Relaxed surfaces of Sb2SeS2 (R-3m)

Miller indices refer to the conventional cell with roughly a = 3.9 Å, c = 27.5 Å. A slab's termination, or an adsorbate's site, needn't be the most stable one. Unless it was free, the lattice is the bulk crystal's, which may come from another functional.

A (0001) slab (4 S, 4 Sb and 2 Se atoms), relaxed in r2SCAN+rVV10:
10
Lattice="3.9377 0 0 -1.9689 3.4102 0 0 0 30.3612" pbc="T T F"
S 0 0 7.143
Sb 1.969 1.137 8.545
Se 0 2.273 10.468
Sb 0 0 12.385
S 1.969 1.137 13.794
S 0 2.273 16.567
Sb 0 0 17.976
Se 1.969 1.137 19.893
Sb 0 2.273 21.817
S 0 0 23.218
